Relaxed crystal structures

Pr3DyO6 (R-3), relaxed in r2SCAN:
{"group": "R-3", "cell": {"a": 10.048, "c": 11.685}, "sites": [["Pr", "18f", 0.0387, 0.2661, 0.2088], ["Dy", "3a", 0, 0, 0], ["Dy", "3b", 0, 0, 0.5], ["O", "18f", 0.0275, 0.1847, 0.8763], ["O", "18f", 0.0283, 0.2127, 0.4054]]}

Pr17Dy6SbO36 (P1), relaxed in r2SCAN:
{"group": "P1", "cell": {"a": 10.061, "b": 10.043, "c": 11.685, "alpha": 90.27, "beta": 90.43, "gamma": 59.86}, "sites": [["Sb", "1a", 0.6785, 0.9042, 0.5522], ["Pr", "1a", 0.2927, 0.1066, 0.4589], ["Pr", "1a", 0.4009, 0.699, 0.543], ["Pr", "1a", 0.6083, 0.2901, 0.4564], ["Pr", "1a", 0.8992, 0.3968, 0.5427], ["Pr", "1a", 0.1063, 0.5994, 0.458], ["Pr", "1a", 0.371, 0.5611, 0.8773], ["Pr", "1a", 0.9645, 0.7724, 0.7843], ["Pr", "1a", 0.0663, 0.372, 0.8754], ["Pr", "1a", 0.2662, 0.9605, 0.7888], ["Pr", "1a", 0.5588, 0.0687, 0.8764], ["Pr", "1a", 0.7725, 0.2649, 0.7903], ["Pr", "1a", 0.0377, 0.2283, 0.2089], ["Pr", "1a", 0.6264, 0.4433, 0.1269], ["Pr", "1a", 0.7359, 0.0415, 0.2047], ["Pr", "1a", 0.9311, 0.6308, 0.1224], ["Pr", "1a", 0.2265, 0.7362, 0.2086], ["Pr", "1a", 0.4393, 0.9333, 0.1237], ["Dy", "1a", 0.0002, -0.0002, -0.0027], ["Dy", "1a", 0.0023, -0.004, 0.4994], ["Dy", "1a", 0.675, 0.6674, 0.3364], ["Dy", "1a", 0.6652, 0.6626, 0.8325], ["Dy", "1a", 0.3345, 0.334, 0.6696], ["Dy", "1a", 0.3318, 0.3357, 0.167], ["O", "1a", 0.3672, 0.4816, 0.5425], ["O", "1a", 0.6404, 0.5084, 0.4559], ["O", "1a", 0.1572, 0.3538, 0.5434], ["O", "1a", 0.865, 0.6199, 0.4543], ["O", "1a", 0.5041, 0.1312, 0.5544], ["O", "1a", 0.5265, 0.8502, 0.4781], ["O", "1a", 0.0351, 0.1844, 0.406], ["O", "1a", 1.0121, 0.8012, 0.5986], ["O", "1a", 0.8044, 0.0473, 0.3885], ["O", "1a", 0.221, 0.9709, 0.592], ["O", "1a", 0.1923, 0.7847, 0.4034], ["O", "1a", 0.8186, 0.2102, 0.5956], ["O", "1a", 0.0278, 0.1559, 0.8732], ["O", "1a", 0.3054, 0.1763, 0.7911], ["O", "1a", 0.8145, 0.0242, 0.8716], ["O", "1a", 0.5179, 0.3058, 0.7938], ["O", "1a", 0.1556, 0.8147, 0.8737], ["O", "1a", 0.1769, 0.5156, 0.7914], ["O", "1a", 0.6775, 0.8542, 0.7202], ["O", "1a", 0.6376, 0.4851, 0.9289], ["O", "1a", 0.4517, 0.6913, 0.7393], ["O", "1a", 0.8752, 0.6435, 0.9235], ["O", "1a", 0.8509, 0.4528, 0.7395], ["O", "1a", 0.4844, 0.8786, 0.9258], ["O", "1a", 0.694, 0.8261, 0.21], ["O", "1a", 0.9726, 0.8438, 0.1199], ["O", "1a", 0.4816, 0.6995, 0.2151], ["O", "1a", 0.1843, 0.9743, 0.121], ["O", "1a", 0.823, 0.485, 0.2105], ["O", "1a", 0.8417, 0.189, 0.1178], ["O", "1a", 0.3616, 0.5201, 0.073], ["O", "1a", 0.3072, 0.1476, 0.2619], ["O", "1a", 0.1174, 0.3633, 0.0721], ["O", "1a", 0.5441, 0.3081, 0.2598], ["O", "1a", 0.5125, 0.1242, 0.0692], ["O", "1a", 0.1473, 0.5495, 0.2587]]}

Pr17Dy6InO36 (P1), relaxed in r2SCAN:
{"group": "P1", "cell": {"a": 10.006, "b": 10.015, "c": 11.645, "alpha": 90.09, "beta": 90.26, "gamma": 59.94}, "sites": [["In", "1a", 0.7062, 0.8936, 0.5434], ["Pr", "1a", 0.3003, 0.1021, 0.4601], ["Pr", "1a", 0.4052, 0.703, 0.5415], ["Pr", "1a", 0.6014, 0.2898, 0.4606], ["Pr", "1a", 0.8945, 0.4015, 0.5415], ["Pr", "1a", 0.1026, 0.603, 0.4588], ["Pr", "1a", 0.3709, 0.561, 0.8771], ["Pr", "1a", 0.958, 0.7739, 0.7868], ["Pr", "1a", 0.0668, 0.3723, 0.8746], ["Pr", "1a", 0.2642, 0.9608, 0.7904], ["Pr", "1a", 0.5606, 0.0655, 0.8716], ["Pr", "1a", 0.7716, 0.2666, 0.7917], ["Pr", "1a", 0.0403, 0.2271, 0.2097], ["Pr", "1a", 0.629, 0.4417, 0.1283], ["Pr", "1a", 0.7327, 0.038, 0.2102], ["Pr", "1a", 0.9325, 0.6288, 0.1224], ["Pr", "1a", 0.2275, 0.7345, 0.2107], ["Pr", "1a", 0.4394, 0.9327, 0.122], ["Dy", "1a", -0.0015, -0.0004, 0.0003], ["Dy", "1a", -0.0026, 0, 0.5007], ["Dy", "1a", 0.6694, 0.6739, 0.337], ["Dy", "1a", 0.6658, 0.6666, 0.8284], ["Dy", "1a", 0.3352, 0.3317, 0.6667], ["Dy", "1a", 0.3341, 0.3333, 0.1674], ["O", "1a", 0.3633, 0.4878, 0.5425], ["O", "1a", 0.6416, 0.5083, 0.4546], ["O", "1a", 0.1528, 0.3585, 0.5395], ["O", "1a", 0.8458, 0.6513, 0.4687], ["O", "1a", 0.5051, 0.1349, 0.553], ["O", "1a", 0.5206, 0.8531, 0.4668], ["O", "1a", 0.0291, 0.182, 0.4052], ["O", "1a", 0.9597, 0.823, 0.5926], ["O", "1a", 0.7809, 0.0179, 0.4088], ["O", "1a", 0.2128, 0.9697, 0.5937], ["O", "1a", 0.185, 0.7866, 0.4077], ["O", "1a", 0.8167, 0.2146, 0.5944], ["O", "1a", 0.0265, 0.1573, 0.877], ["O", "1a", 0.303, 0.1769, 0.7896], ["O", "1a", 0.8142, 0.0264, 0.8747], ["O", "1a", 0.5168, 0.3069, 0.7928], ["O", "1a", 0.155, 0.8156, 0.8755], ["O", "1a", 0.175, 0.5186, 0.7877], ["O", "1a", 0.691, 0.8495, 0.7254], ["O", "1a", 0.6392, 0.4839, 0.9296], ["O", "1a", 0.4517, 0.6917, 0.7383], ["O", "1a", 0.8764, 0.6424, 0.9246], ["O", "1a", 0.852, 0.4521, 0.7379], ["O", "1a", 0.4828, 0.8785, 0.9247], ["O", "1a", 0.6942, 0.8235, 0.2058], ["O", "1a", 0.9722, 0.8433, 0.1252], ["O", "1a", 0.4817, 0.6979, 0.2152], ["O", "1a", 0.1851, 0.9718, 0.1231], ["O", "1a", 0.827, 0.4839, 0.2146], ["O", "1a", 0.8426, 0.1856, 0.1254], ["O", "1a", 0.3619, 0.5196, 0.0748], ["O", "1a", 0.3091, 0.1463, 0.2625], ["O", "1a", 0.121, 0.3618, 0.0716], ["O", "1a", 0.5473, 0.3043, 0.2628], ["O", "1a", 0.5168, 0.1215, 0.0697], ["O", "1a", 0.147, 0.5466, 0.2624]]}

Pr17Dy6LuO36 (P1), relaxed in r2SCAN:
{"group": "P1", "cell": {"a": 10.01, "b": 10.019, "c": 11.655, "alpha": 90.03, "beta": 90.16, "gamma": 59.97}, "sites": [["Lu", "1a", 0.7066, 0.8932, 0.5427], ["Pr", "1a", 0.2998, 0.1029, 0.4598], ["Pr", "1a", 0.4041, 0.7038, 0.5416], ["Pr", "1a", 0.6004, 0.2909, 0.46], ["Pr", "1a", 0.8944, 0.4013, 0.5413], ["Pr", "1a", 0.1028, 0.6024, 0.4587], ["Pr", "1a", 0.3712, 0.561, 0.8764], ["Pr", "1a", 0.9586, 0.7739, 0.7877], ["Pr", "1a", 0.0671, 0.3724, 0.8748], ["Pr", "1a", 0.2646, 0.9611, 0.7905], ["Pr", "1a", 0.5609, 0.066, 0.8725], ["Pr", "1a", 0.772, 0.2669, 0.7915], ["Pr", "1a", 0.0401, 0.2269, 0.2097], ["Pr", "1a", 0.6288, 0.441, 0.127], ["Pr", "1a", 0.7332, 0.0382, 0.2104], ["Pr", "1a", 0.9325, 0.6284, 0.123], ["Pr", "1a", 0.2274, 0.7342, 0.2102], ["Pr", "1a", 0.4396, 0.9326, 0.1225], ["Dy", "1a", -0.0011, -0.0002, 0.0002], ["Dy", "1a", -0.0023, -0.0001, 0.5004], ["Dy", "1a", 0.6686, 0.6714, 0.336], ["Dy", "1a", 0.6663, 0.6672, 0.8292], ["Dy", "1a", 0.3349, 0.3321, 0.6664], ["Dy", "1a", 0.334, 0.3332, 0.1672], ["O", "1a", 0.3622, 0.4893, 0.5428], ["O", "1a", 0.6407, 0.5087, 0.4553], ["O", "1a", 0.1514, 0.3594, 0.5404], ["O", "1a", 0.8463, 0.6495, 0.4649], ["O", "1a", 0.5019, 0.1376, 0.5504], ["O", "1a", 0.5203, 0.8529, 0.4649], ["O", "1a", 0.0291, 0.1827, 0.4054], ["O", "1a", 0.9596, 0.8221, 0.5927], ["O", "1a", 0.7817, 0.021, 0.4092], ["O", "1a", 0.2132, 0.9701, 0.5938], ["O", "1a", 0.1844, 0.7871, 0.4071], ["O", "1a", 0.8163, 0.2142, 0.5945], ["O", "1a", 0.0268, 0.1574, 0.8768], ["O", "1a", 0.3038, 0.1768, 0.7897], ["O", "1a", 0.8146, 0.0269, 0.875], ["O", "1a", 0.5172, 0.3068, 0.7919], ["O", "1a", 0.1557, 0.8157, 0.8757], ["O", "1a", 0.1753, 0.5188, 0.7881], ["O", "1a", 0.6927, 0.8509, 0.7278], ["O", "1a", 0.6391, 0.4837, 0.929], ["O", "1a", 0.4525, 0.6927, 0.7382], ["O", "1a", 0.8774, 0.6414, 0.9255], ["O", "1a", 0.852, 0.4529, 0.7378], ["O", "1a", 0.4828, 0.8788, 0.9252], ["O", "1a", 0.6943, 0.8235, 0.2069], ["O", "1a", 0.9722, 0.8432, 0.1249], ["O", "1a", 0.4817, 0.6968, 0.2135], ["O", "1a", 0.1851, 0.9719, 0.1232], ["O", "1a", 0.8262, 0.4831, 0.2132], ["O", "1a", 0.8427, 0.1852, 0.125], ["O", "1a", 0.3617, 0.5192, 0.074], ["O", "1a", 0.3086, 0.1464, 0.2623], ["O", "1a", 0.121, 0.3616, 0.0718], ["O", "1a", 0.5469, 0.3045, 0.2625], ["O", "1a", 0.5176, 0.1212, 0.0703], ["O", "1a", 0.1475, 0.5463, 0.2622]]}

Pr17Dy6ScO36 (P1), relaxed in r2SCAN:
{"group": "P1", "cell": {"a": 9.991, "b": 10.006, "c": 11.632, "alpha": 90.09, "beta": 90.27, "gamma": 59.93}, "sites": [["Sc", "1a", 0.7049, 0.8918, 0.5461], ["Pr", "1a", 0.303, 0.1007, 0.4608], ["Pr", "1a", 0.4058, 0.7023, 0.541], ["Pr", "1a", 0.6017, 0.2881, 0.4608], ["Pr", "1a", 0.895, 0.4011, 0.5407], ["Pr", "1a", 0.1003, 0.6042, 0.4594], ["Pr", "1a", 0.3708, 0.5612, 0.877], ["Pr", "1a", 0.9575, 0.7743, 0.7853], ["Pr", "1a", 0.0671, 0.3725, 0.8742], ["Pr", "1a", 0.264, 0.9608, 0.7897], ["Pr", "1a", 0.5609, 0.0656, 0.8713], ["Pr", "1a", 0.7717, 0.2671, 0.7916], ["Pr", "1a", 0.0409, 0.2269, 0.2101], ["Pr", "1a", 0.6292, 0.4423, 0.1288], ["Pr", "1a", 0.733, 0.0382, 0.211], ["Pr", "1a", 0.9324, 0.6289, 0.122], ["Pr", "1a", 0.2274, 0.7345, 0.2111], ["Pr", "1a", 0.4398, 0.9324, 0.1214], ["Dy", "1a", -0.0015, -0.0004, 0.0001], ["Dy", "1a", -0.0043, -0.0002, 0.5001], ["Dy", "1a", 0.6701, 0.6747, 0.338], ["Dy", "1a", 0.6662, 0.6667, 0.827], ["Dy", "1a", 0.3362, 0.3311, 0.6661], ["Dy", "1a", 0.3343, 0.3333, 0.1674], ["O", "1a", 0.3629, 0.4883, 0.5427], ["O", "1a", 0.6417, 0.5081, 0.4541], ["O", "1a", 0.1534, 0.3581, 0.539], ["O", "1a", 0.8436, 0.6545, 0.4699], ["O", "1a", 0.5097, 0.1299, 0.5545], ["O", "1a", 0.5269, 0.8538, 0.4701], ["O", "1a", 0.03, 0.1813, 0.4053], ["O", "1a", 0.9517, 0.8263, 0.5915], ["O", "1a", 0.7801, 0.0192, 0.4094], ["O", "1a", 0.2139, 0.9688, 0.5931], ["O", "1a", 0.1841, 0.7865, 0.4082], ["O", "1a", 0.8169, 0.2149, 0.5946], ["O", "1a", 0.0267, 0.1574, 0.8768], ["O", "1a", 0.3032, 0.1768, 0.7891], ["O", "1a", 0.8143, 0.0262, 0.8739], ["O", "1a", 0.5168, 0.3072, 0.793], ["O", "1a", 0.1549, 0.8158, 0.8748], ["O", "1a", 0.1751, 0.5188, 0.7866], ["O", "1a", 0.6918, 0.8498, 0.72], ["O", "1a", 0.6394, 0.4851, 0.9297], ["O", "1a", 0.452, 0.6911, 0.7377], ["O", "1a", 0.876, 0.6433, 0.9237], ["O", "1a", 0.8525, 0.452, 0.7373], ["O", "1a", 0.4836, 0.8784, 0.9235], ["O", "1a", 0.6943, 0.8237, 0.2056], ["O", "1a", 0.9723, 0.8434, 0.1252], ["O", "1a", 0.4813, 0.6988, 0.2163], ["O", "1a", 0.1854, 0.9717, 0.1228], ["O", "1a", 0.8275, 0.4841, 0.2153], ["O", "1a", 0.8426, 0.186, 0.1252], ["O", "1a", 0.3618, 0.5201, 0.075], ["O", "1a", 0.3107, 0.1451, 0.2627], ["O", "1a", 0.1212, 0.3618, 0.0714], ["O", "1a", 0.5471, 0.3047, 0.2628], ["O", "1a", 0.5168, 0.1219, 0.069], ["O", "1a", 0.1464, 0.5466, 0.2627]]}

LaPr17Dy6O36 (P1), relaxed in r2SCAN:
{"group": "P1", "cell": {"a": 10.054, "b": 10.052, "c": 11.691, "alpha": 90.01, "beta": 89.97, "gamma": 60}, "sites": [["La", "1a", 0.7047, 0.8943, 0.5424], ["Pr", "1a", 0.2936, 0.1066, 0.4576], ["Pr", "1a", 0.4, 0.7057, 0.5421], ["Pr", "1a", 0.5993, 0.2953, 0.4575], ["Pr", "1a", 0.8939, 0.4006, 0.5423], ["Pr", "1a", 0.1064, 0.599, 0.4579], ["Pr", "1a", 0.3722, 0.5606, 0.8753], ["Pr", "1a", 0.9618, 0.7723, 0.7919], ["Pr", "1a", 0.0674, 0.3719, 0.8755], ["Pr", "1a", 0.2663, 0.9613, 0.7913], ["Pr", "1a", 0.5607, 0.0673, 0.8759], ["Pr", "1a", 0.7728, 0.2658, 0.7913], ["Pr", "1a", 0.0384, 0.2276, 0.2087], ["Pr", "1a", 0.6278, 0.4392, 0.1243], ["Pr", "1a", 0.734, 0.0389, 0.2085], ["Pr", "1a", 0.9328, 0.628, 0.1249], ["Pr", "1a", 0.2273, 0.734, 0.2087], ["Pr", "1a", 0.4392, 0.9328, 0.125], ["Dy", "1a", 0.0003, 0, 0], ["Dy", "1a", 0.0001, 0.0002, 0.4999], ["Dy", "1a", 0.6664, 0.6661, 0.333], ["Dy", "1a", 0.6668, 0.6665, 0.834], ["Dy", "1a", 0.3333, 0.3334, 0.6668], ["Dy", "1a", 0.3332, 0.3334, 0.1666], ["O", "1a", 0.3607, 0.4907, 0.5431], ["O", "1a", 0.6389, 0.5098, 0.4573], ["O", "1a", 0.1483, 0.361, 0.5435], ["O", "1a", 0.8521, 0.6377, 0.4563], ["O", "1a", 0.4896, 0.1496, 0.542], ["O", "1a", 0.5076, 0.8516, 0.4559], ["O", "1a", 0.028, 0.1849, 0.4054], ["O", "1a", 0.9726, 0.8152, 0.5949], ["O", "1a", 0.7882, 0.0298, 0.4044], ["O", "1a", 0.2125, 0.9721, 0.5947], ["O", "1a", 0.1843, 0.7873, 0.4053], ["O", "1a", 0.8153, 0.2127, 0.5946], ["O", "1a", 0.0277, 0.1571, 0.8763], ["O", "1a", 0.3062, 0.1759, 0.7904], ["O", "1a", 0.8154, 0.0275, 0.8766], ["O", "1a", 0.5183, 0.3055, 0.7902], ["O", "1a", 0.1575, 0.8152, 0.8764], ["O", "1a", 0.1764, 0.5179, 0.7907], ["O", "1a", 0.6955, 0.8506, 0.7403], ["O", "1a", 0.6383, 0.4819, 0.9278], ["O", "1a", 0.4543, 0.6952, 0.7387], ["O", "1a", 0.8797, 0.6379, 0.9284], ["O", "1a", 0.8511, 0.454, 0.739], ["O", "1a", 0.4821, 0.8794, 0.9284], ["O", "1a", 0.6942, 0.824, 0.2101], ["O", "1a", 0.9726, 0.8427, 0.1235], ["O", "1a", 0.4819, 0.6939, 0.2093], ["O", "1a", 0.1846, 0.9726, 0.1239], ["O", "1a", 0.8235, 0.4819, 0.2092], ["O", "1a", 0.8428, 0.1848, 0.1235], ["O", "1a", 0.3615, 0.5177, 0.0718], ["O", "1a", 0.3044, 0.1494, 0.2612], ["O", "1a", 0.1205, 0.3616, 0.0721], ["O", "1a", 0.5458, 0.3054, 0.261], ["O", "1a", 0.5176, 0.1206, 0.0723], ["O", "1a", 0.149, 0.5461, 0.2613]]}

Pr17Dy6YO36 (P1), relaxed in r2SCAN:
{"group": "P1", "cell": {"a": 10.02, "b": 10.027, "c": 11.662, "alpha": 90.03, "beta": 90.12, "gamma": 59.98}, "sites": [["Y", "1a", 0.7063, 0.8936, 0.5426], ["Pr", "1a", 0.2984, 0.1037, 0.4593], ["Pr", "1a", 0.4031, 0.7043, 0.5417], ["Pr", "1a", 0.6001, 0.292, 0.4593], ["Pr", "1a", 0.8943, 0.4011, 0.5415], ["Pr", "1a", 0.1035, 0.6016, 0.4585], ["Pr", "1a", 0.3713, 0.561, 0.8762], ["Pr", "1a", 0.9592, 0.7735, 0.7887], ["Pr", "1a", 0.067, 0.3723, 0.8749], ["Pr", "1a", 0.2649, 0.9611, 0.7907], ["Pr", "1a", 0.5608, 0.0662, 0.8732], ["Pr", "1a", 0.772, 0.2666, 0.7914], ["Pr", "1a", 0.0397, 0.2271, 0.2094], ["Pr", "1a", 0.6286, 0.4405, 0.1263], ["Pr", "1a", 0.7333, 0.0384, 0.2098], ["Pr", "1a", 0.9326, 0.6283, 0.1234], ["Pr", "1a", 0.2274, 0.7341, 0.2098], ["Pr", "1a", 0.4395, 0.9326, 0.1231], ["Dy", "1a", -0.0009, -0.0002, 0.0001], ["Dy", "1a", -0.0018, 0, 0.5002], ["Dy", "1a", 0.6681, 0.6701, 0.3353], ["Dy", "1a", 0.6663, 0.667, 0.8303], ["Dy", "1a", 0.3345, 0.3324, 0.6665], ["Dy", "1a", 0.3338, 0.3332, 0.167], ["O", "1a", 0.3618, 0.4896, 0.5428], ["O", "1a", 0.6402, 0.5088, 0.4558], ["O", "1a", 0.1507, 0.3598, 0.541], ["O", "1a", 0.8475, 0.6469, 0.463], ["O", "1a", 0.4991, 0.1402, 0.5486], ["O", "1a", 0.5174, 0.8526, 0.4629], ["O", "1a", 0.0289, 0.1831, 0.4054], ["O", "1a", 0.9622, 0.8208, 0.5932], ["O", "1a", 0.7832, 0.0231, 0.408], ["O", "1a", 0.2129, 0.9705, 0.594], ["O", "1a", 0.1843, 0.7872, 0.4066], ["O", "1a", 0.816, 0.2138, 0.5945], ["O", "1a", 0.0269, 0.1574, 0.8766], ["O", "1a", 0.3043, 0.1766, 0.7899], ["O", "1a", 0.8147, 0.027, 0.8754], ["O", "1a", 0.5174, 0.3065, 0.7916], ["O", "1a", 0.156, 0.8156, 0.8758], ["O", "1a", 0.1754, 0.5185, 0.7887], ["O", "1a", 0.6932, 0.8508, 0.7307], ["O", "1a", 0.6388, 0.4833, 0.9287], ["O", "1a", 0.4528, 0.6932, 0.7383], ["O", "1a", 0.8778, 0.6405, 0.9261], ["O", "1a", 0.8516, 0.4531, 0.738], ["O", "1a", 0.4826, 0.8789, 0.926], ["O", "1a", 0.6942, 0.8236, 0.2077], ["O", "1a", 0.9723, 0.8431, 0.1246], ["O", "1a", 0.4817, 0.6961, 0.2125], ["O", "1a", 0.185, 0.9721, 0.1233], ["O", "1a", 0.8255, 0.4828, 0.2122], ["O", "1a", 0.8427, 0.1851, 0.1247], ["O", "1a", 0.3616, 0.5188, 0.0734], ["O", "1a", 0.3076, 0.1471, 0.262], ["O", "1a", 0.1209, 0.3616, 0.0718], ["O", "1a", 0.5466, 0.3047, 0.2621], ["O", "1a", 0.5175, 0.121, 0.0707], ["O", "1a", 0.1478, 0.5461, 0.262]]}
